Relaxed structures from a DFT study of an adlayer of CH3O on Si-terminated C49-TiSi2(021) (axes a < c < b)

They can include metastable forms and reference structures, such as a clean host or a free molecule. Learned potentials proposed many of the starting structures, and made any amorphous part.

A slab (C18H54O18Si60Ti30), relaxed in rev-vdW-DF2 with the first 50 atoms held:
180
Lattice="11.7086 0 0 -1.6479 11.592 0 0 0 27.5" pbc="T T F"
Si 1.822 2.099 6
Si 10.859 4.418 6
Si 8.188 6.736 6
Si 5.517 9.055 6
Si 2.845 11.373 6
Si 8.806 2.053 6.371
Si 6.135 4.371 6.371
Si 3.464 6.689 6.371
Si 0.793 9.008 6.371
Si 9.83 11.326 6.371
Ti 7.108 0.096 7.026
Ti 4.437 2.414 7.026
Ti 1.766 4.732 7.026
Ti -0.906 7.051 7.026
Ti 8.132 9.369 7.026
Ti 11.299 2.226 7.299
Ti 8.627 4.544 7.299
Ti 5.956 6.863 7.299
Ti 3.285 9.181 7.299
Ti 0.614 11.499 7.299
Si 9.6 0.269 7.954
Si 6.929 2.587 7.954
Si 4.258 4.906 7.954
Si 1.586 7.224 7.954
Si -1.085 9.543 7.954
Si 4.876 0.222 8.325
Si 2.205 2.541 8.325
Si -0.466 4.859 8.325
Si 8.571 7.177 8.325
Si 5.9 9.496 8.325
Si 0.732 0.844 9.162
Si 9.77 3.162 9.162
Si 7.098 5.481 9.162
Si 4.427 7.799 9.162
Si 1.756 10.117 9.162
Si 7.717 0.797 9.533
Si 5.045 3.115 9.533
Si 2.374 5.434 9.533
Si -0.297 7.752 9.533
Si 8.74 10.07 9.533
Ti 3.347 1.158 10.188
Ti 0.676 3.477 10.188
Ti 9.713 5.795 10.188
Ti 7.042 8.114 10.188
Ti 4.371 10.432 10.188
Ti 10.209 0.97 10.46
Ti 7.538 3.289 10.46
Ti 4.866 5.607 10.46
Ti 2.195 7.926 10.46
Ti -0.476 10.244 10.46
Si 3.185 3.655 11.122
Si 0.51 5.979 11.103
Si 9.514 8.315 11.11
Si 6.846 10.637 11.11
Si 5.879 1.312 11.184
Si 1.078 1.298 11.468
Si 10.076 3.566 11.517
Si 7.464 5.914 11.482
Si 4.853 8.296 11.506
Si 2.122 10.495 11.469
Si 3.375 6.559 12.258
Si 9.675 11.191 12.256
Si 6.049 4.228 12.358
Si 8.665 1.945 12.511
Si 0.734 8.896 12.567
Si 10.33 6.477 12.682
Si 7.531 8.862 12.728
Si 3.922 1.799 12.756
Si 1.326 4.109 12.78
Si 4.984 11.065 12.772
Ti 0.532 11.419 13.201
Ti 5.879 6.802 13.257
Ti 3.243 9.047 13.333
Ti 11.166 2.177 13.395
Ti 8.508 4.56 13.411
Ti 10.098 9.017 13.536
Ti 3.863 4.389 13.576
Ti 1.213 6.571 13.554
Ti 7.514 11.275 13.596
Ti 6.398 2.086 13.759
Si 8.377 7.121 14.085
Si 1.958 2.204 14.172
Si 2.965 11.439 14.2
Si -0.616 4.717 14.254
Si 10.034 11.364 14.54
Si 3.569 6.781 14.635
Si 6.438 4.902 14.953
O 5.183 3.656 15.17
O 9.664 4.779 15.24
O 9.394 8.036 15.208
O 0.374 5.743 15.3
O 5.356 0.879 15.366
O 10.034 2.185 15.399
O 8.543 0.05 15.578
Si 8.342 1.796 15.557
H 6.312 8.679 15.717
O 2.16 2.535 15.813
Si 3.215 9.016 15.949
H 0.051 2.838 16.299
H 2.004 5.062 16.396
H 7.796 9.967 16.378
C 4.757 3.469 16.542
O 6.531 5.557 16.477
H 3.095 0.85 16.639
C 10.84 2.319 16.582
H 4.162 2.568 16.581
C 9.428 5.189 16.593
C 0.965 5.373 16.561
H 8.728 6.026 16.597
O 3.002 7.368 16.555
H 5.429 7.417 16.58
C 9.628 8.308 16.621
C 5.745 8.464 16.643
C 5.676 0.562 16.745
H 1.337 0.819 16.692
H 9.877 9.372 16.711
O 2.004 9.85 16.726
C 7.481 10.952 16.719
C 2.209 1.483 16.779
H 4.151 4.332 16.846
O 4.637 9.354 16.761
H 4.835 11.423 16.786
H 11.115 1.334 16.981
H 0.415 4.546 17.02
H 10.483 7.71 16.959
O 8.035 2.296 17.113
H 8.977 4.353 17.136
H 10.36 5.499 17.072
H 8.35 11.484 17.112
H 4.795 0.137 17.231
H 5.967 1.484 17.239
H 5.639 3.375 17.18
H 0.919 6.251 17.215
H 8.741 8.078 17.224
H 10.309 2.877 17.361
H 6.392 8.583 17.526
H 6.732 10.85 17.517
H 2.221 1.94 17.782
C 6.661 5.396 17.885
H 3.591 5.892 17.885
C 3.297 6.95 17.904
H 7.184 4.463 18.138
C 1.764 9.808 18.141
H -0.975 10.88 18.166
H 7.217 6.255 18.292
H 4.106 7.549 18.337
H 5.668 5.379 18.359
H 0.979 9.071 18.374
C 8.231 1.83 18.461
H 2.396 7.056 18.524
H 1.398 10.795 18.459
H 9.172 1.281 18.6
H 2.682 9.581 18.707
H 7.411 1.158 18.759
H 0.54 0.791 19.145
H 8.223 2.708 19.125
C -1.291 11.29 19.148
H 9.355 6.722 19.202
O 9.051 11.077 19.391
O 9.75 8.76 19.483
O 7.361 8.388 19.56
H -0.691 7.158 19.72
C 9.944 7.417 19.837
H 5.311 8.794 19.77
H -0.639 10.832 19.909
H 5.837 7.085 20.004
Si 8.368 9.673 20.13
C 6.107 8.143 20.177
O 6.92 10.616 20.375
H 9.659 7.203 20.884
H 9.322 0.883 20.987
H 7.57 0.591 21.247
C 8.568 0.116 21.26
H 6.143 8.313 21.264
H -0.917 9.156 21.728
O 8.72 9.491 21.763
H 7.134 11.392 22.298
C 9.994 9.592 22.357
H -1.452 10.648 22.557
H 9.982 9.058 23.321

A slab (C18H54O18Si60Ti30), relaxed in rev-vdW-DF2 with the first 50 atoms held:
180
Lattice="11.7086 0 0 -1.6479 11.592 0 0 0 27.5" pbc="T T F"
Si 1.822 2.099 6
Si 10.859 4.418 6
Si 8.188 6.736 6
Si 5.517 9.055 6
Si 2.845 11.373 6
Si 8.806 2.053 6.371
Si 6.135 4.371 6.371
Si 3.464 6.689 6.371
Si 0.793 9.008 6.371
Si 9.83 11.326 6.371
Ti 7.108 0.096 7.026
Ti 4.437 2.414 7.026
Ti 1.766 4.732 7.026
Ti -0.906 7.051 7.026
Ti 8.132 9.369 7.026
Ti 11.299 2.226 7.299
Ti 8.627 4.544 7.299
Ti 5.956 6.863 7.299
Ti 3.285 9.181 7.299
Ti 0.614 11.499 7.299
Si 9.6 0.269 7.954
Si 6.929 2.587 7.954
Si 4.258 4.906 7.954
Si 1.586 7.224 7.954
Si -1.085 9.543 7.954
Si 4.876 0.222 8.325
Si 2.205 2.541 8.325
Si -0.466 4.859 8.325
Si 8.571 7.177 8.325
Si 5.9 9.496 8.325
Si 0.732 0.844 9.162
Si 9.77 3.162 9.162
Si 7.098 5.481 9.162
Si 4.427 7.799 9.162
Si 1.756 10.117 9.162
Si 7.717 0.797 9.533
Si 5.045 3.115 9.533
Si 2.374 5.434 9.533
Si -0.297 7.752 9.533
Si 8.74 10.07 9.533
Ti 3.347 1.158 10.188
Ti 0.676 3.477 10.188
Ti 9.713 5.795 10.188
Ti 7.042 8.114 10.188
Ti 4.371 10.432 10.188
Ti 10.209 0.97 10.46
Ti 7.538 3.289 10.46
Ti 4.866 5.607 10.46
Ti 2.195 7.926 10.46
Ti -0.476 10.244 10.46
Si 5.821 1.321 11.139
Si 3.129 3.655 11.127
Si 0.562 5.955 11.129
Si 9.527 8.283 11.138
Si 6.862 10.634 11.098
Si 7.463 5.882 11.501
Si 2.112 10.539 11.502
Si 1.096 1.35 11.562
Si 10.173 3.627 11.569
Si 4.87 8.225 11.559
Si 8.65 1.947 12.344
Si 9.68 11.214 12.324
Si 6.051 4.245 12.374
Si 3.421 6.564 12.447
Si 0.763 8.943 12.548
Si 3.875 1.793 12.661
Si 1.236 4.128 12.683
Si 10.436 6.435 12.668
Si 7.517 8.895 12.714
Si 4.965 11.075 12.66
Ti 3.304 9.102 13.339
Ti 11.106 2.107 13.433
Ti 8.601 4.47 13.423
Ti 0.462 11.527 13.371
Ti 5.955 6.74 13.496
Ti 6.374 2.024 13.613
Ti 3.773 4.259 13.552
Ti 1.14 6.658 13.628
Ti 10.194 9.04 13.567
Ti 7.393 11.369 13.632
Si 8.471 7.041 13.831
Si 2.974 11.462 14.04
Si 8.673 2.154 14.849
Si 9.715 11.295 14.782
O 5.286 3.423 15.004
Si 6.58 4.614 14.992
O 2.108 1.49 15.127
O 9.32 7.846 15.112
O 5.435 0.839 15.214
Si 3.724 6.028 15.189
Si 2.174 3.213 15.259
O 0.236 3.354 15.299
O 9.887 5.043 15.334
O 2.517 7.293 15.295
Si -0.113 5.219 15.355
Si 4.911 9.207 15.411
O 6.2 10.379 15.495
O 5.782 7.726 15.619
Si 0.016 8.995 15.617
H 7.607 8.762 15.698
C 8.595 8.569 16.099
H 0.154 11.362 16.149
H 4.155 2.248 16.214
O 1.416 9.767 16.198
H 11.075 1.727 16.257
C 4.895 3.033 16.329
H 8.325 5.934 16.29
H 9.092 9.508 16.289
C 2.113 0.783 16.36
C 11.291 2.769 16.474
C 9.313 5.577 16.535
O 9.493 11.482 16.513
H 8.925 0.135 16.554
C 5.738 0.489 16.554
O 8.318 2.423 16.567
H 10.368 3.319 16.629
O 6.693 4.752 16.649
H 4.119 11.005 16.644
C 2.03 7.222 16.655
H 1.004 7.568 16.71
H 3.125 0.764 16.78
H 6.689 0.956 16.812
H 4.475 3.894 16.829
O 4.119 5.804 16.808
C 6.736 10.808 16.751
H 5.772 2.666 16.855
H 1.953 6.179 16.935
H 9.908 6.407 16.919
H 7.019 6.759 16.949
O 2.223 3.466 16.958
O 0.115 5.34 17.024
C 6.232 7.497 16.969
H 8.576 7.988 17.026
O 4.272 9.182 17.018
H 1.416 1.215 17.069
O -0.743 8.681 17.091
H 4.966 0.857 17.248
H 7.442 10.084 17.166
H 0.241 2.866 17.332
H 9.238 4.781 17.283
H 2.7 7.792 17.295
H 6.61 8.419 17.409
H 5.961 10.986 17.496
H 5.413 7.138 17.573
C 1.576 10.045 17.579
H 2.455 10.673 17.706
H 9.542 1.303 17.858
C 8.766 2.078 17.855
C 9.764 11.305 17.866
C 6.805 4.59 18.021
H 0.716 10.582 18.004
H -0.949 10.886 18.054
C 2.486 2.935 18.233
C 3.817 5.728 18.175
H 1.715 9.135 18.176
H 3.477 2.445 18.29
H 7.845 4.423 18.33
H 9.027 10.62 18.333
H 11.351 0.68 18.406
H 9.184 2.954 18.387
H 6.213 3.733 18.394
C -0.084 5.115 18.386
H 2.746 5.587 18.366
C -0.705 8.313 18.439
C 4.474 9.418 18.389
H 7.917 1.708 18.464
H 6.453 5.497 18.543
H 1.735 2.192 18.56
H 4.352 4.88 18.623
H -0.092 4.045 18.654
H 10.674 5.551 18.74
H 4.128 6.643 18.711
H 0.152 7.66 18.667
H 10.077 7.768 18.698
H 5.484 9.154 18.742
H 4.298 10.479 18.655
H 2.47 3.743 18.976
H 0.734 5.59 18.962
H 3.749 8.819 18.969
H -0.642 9.195 19.101

A slab (C18H54O18Si60Ti30), relaxed in rev-vdW-DF2 with the first 50 atoms held:
180
Lattice="11.7086 0 0 -1.6479 11.592 0 0 0 27.5" pbc="T T F"
Si 1.822 2.099 6
Si 10.859 4.418 6
Si 8.188 6.736 6
Si 5.517 9.055 6
Si 2.845 11.373 6
Si 8.806 2.053 6.371
Si 6.135 4.371 6.371
Si 3.464 6.689 6.371
Si 0.793 9.008 6.371
Si 9.83 11.326 6.371
Ti 7.108 0.096 7.026
Ti 4.437 2.414 7.026
Ti 1.766 4.732 7.026
Ti -0.906 7.051 7.026
Ti 8.132 9.369 7.026
Ti 11.299 2.226 7.299
Ti 8.627 4.544 7.299
Ti 5.956 6.863 7.299
Ti 3.285 9.181 7.299
Ti 0.614 11.499 7.299
Si 9.6 0.269 7.954
Si 6.929 2.587 7.954
Si 4.258 4.906 7.954
Si 1.586 7.224 7.954
Si -1.085 9.543 7.954
Si 4.876 0.222 8.325
Si 2.205 2.541 8.325
Si -0.466 4.859 8.325
Si 8.571 7.177 8.325
Si 5.9 9.496 8.325
Si 0.732 0.844 9.162
Si 9.77 3.162 9.162
Si 7.098 5.481 9.162
Si 4.427 7.799 9.162
Si 1.756 10.117 9.162
Si 7.717 0.797 9.533
Si 5.045 3.115 9.533
Si 2.374 5.434 9.533
Si -0.297 7.752 9.533
Si 8.74 10.07 9.533
Ti 3.347 1.158 10.188
Ti 0.676 3.477 10.188
Ti 9.713 5.795 10.188
Ti 7.042 8.114 10.188
Ti 4.371 10.432 10.188
Ti 10.209 0.97 10.46
Ti 7.538 3.289 10.46
Ti 4.866 5.607 10.46
Ti 2.195 7.926 10.46
Ti -0.476 10.244 10.46
Si 3.176 3.656 11.115
Si 0.529 5.963 11.078
Si 9.519 8.31 11.096
Si 6.849 10.643 11.121
Si 5.874 1.31 11.187
Si 1.082 1.306 11.473
Si 10.074 3.566 11.519
Si 7.434 5.936 11.5
Si 4.856 8.294 11.541
Si 2.135 10.498 11.465
Si 3.377 6.553 12.245
Si 9.675 11.199 12.255
Si 6.044 4.239 12.359
Si 8.663 1.947 12.516
Si 0.757 8.891 12.546
Si 10.368 6.438 12.629
Si 3.891 1.803 12.745
Si 7.605 8.885 12.718
Si 1.329 4.07 12.788
Si 5.004 11.055 12.794
Ti 0.53 11.405 13.19
Ti 11.152 2.171 13.399
Ti 8.495 4.556 13.398
Ti 5.901 6.923 13.443
Ti 3.239 9.056 13.373
Ti 3.851 4.373 13.545
Ti 1.167 6.554 13.527
Ti 10.155 9.014 13.498
Ti 7.529 11.281 13.632
Ti 6.394 2.073 13.752
Si 8.505 7.089 14.006
Si 2.939 11.472 14.125
Si 1.94 2.159 14.242
Si -0.603 4.686 14.258
Si 10.032 11.36 14.536
Si 3.403 6.652 14.631
Si 6.429 4.84 14.965
O 5.163 3.607 15.118
O 9.607 7.911 15.132
O 9.659 4.831 15.207
O 5.289 0.904 15.321
O 0.371 5.735 15.296
O 9.929 2.226 15.432
O 5.819 8.106 15.382
Si 8.272 1.721 15.568
O 8.61 -0.001 15.748
Si 4.28 8.753 15.798
H 7.611 9.004 15.832
O 2.063 2.472 15.892
H 0.515 9.754 15.901
C 6.951 8.233 16.242
H 2.009 4.957 16.312
H 7.449 7.264 16.267
H 4.054 2.514 16.434
H -0.144 3.002 16.406
C 4.708 3.371 16.467
C 1.032 5.407 16.535
O 6.365 5.45 16.53
O 3.471 7.321 16.453
C 9.912 8.14 16.528
C 10.774 2.266 16.59
C 9.433 5.084 16.593
C 5.501 0.448 16.661
H 1.529 0.573 16.66
H 11.255 1.29 16.743
H 8.682 5.87 16.686
H 10.11 9.21 16.668
H 8.524 10.58 16.722
H 4.806 11.513 16.727
H 4.148 4.247 16.812
H -0.901 7.568 16.791
H 2.02 9.845 16.809
C 2.032 1.511 16.949
H 1.066 8.351 16.878
C 0.988 9.447 16.856
H 3.035 11.364 16.934
C 7.618 11.143 16.972
O 7.856 2.261 17.106
H 5.576 3.193 17.107
H 9.05 4.175 17.066
H 0.442 4.685 17.113
H 10.349 5.421 17.087
H 1.13 6.333 17.117
H 9.094 7.831 17.181
H 3.047 1.238 17.276
H 5.493 1.3 17.343
H 6.646 8.497 17.261
O 4.713 9.447 17.25
H 10.207 2.541 17.49
H 6.913 10.515 17.529
H 9.562 0.395 17.597
H 3.521 5.681 17.729
H 1.509 1.955 17.808
C 3.631 6.769 17.785
C 6.634 5.236 17.901
O 0.281 9.981 17.936
H 7.33 4.404 18.06
H 4.626 7.016 18.172
H 7.076 6.152 18.332
H 5.703 5.019 18.449
H 2.835 7.188 18.417
C 7.789 1.835 18.461
C 4.119 9.667 18.524
H 7.518 0.774 18.554
H 3.056 9.39 18.558
H 4.211 10.731 18.794
H 8.751 1.993 18.98
H 7.021 2.432 18.979
O 0.647 7.78 19.004
H 4.663 9.08 19.283
H 8.207 9.286 19.259
H -0.433 6.038 19.42
O 10.02 8.242 19.391
Si -0.312 9.251 19.374
H 1.805 0.515 19.626
O -1.342 10.642 19.605
H 0.112 1.09 19.74
H 1.338 5.966 19.704
C 0.444 6.618 19.771
C 8.753 8.578 19.912
C 0.806 0.279 20.047
H 8.163 7.646 19.998
H 2.21 8.377 20.637
H 0.272 6.834 20.843
O 0.509 9.59 20.81
H 8.818 9.044 20.908
H 0.904 0.315 21.148
C 1.77 9.17 21.266
H 2.47 10.027 21.284
H 1.686 8.787 22.298
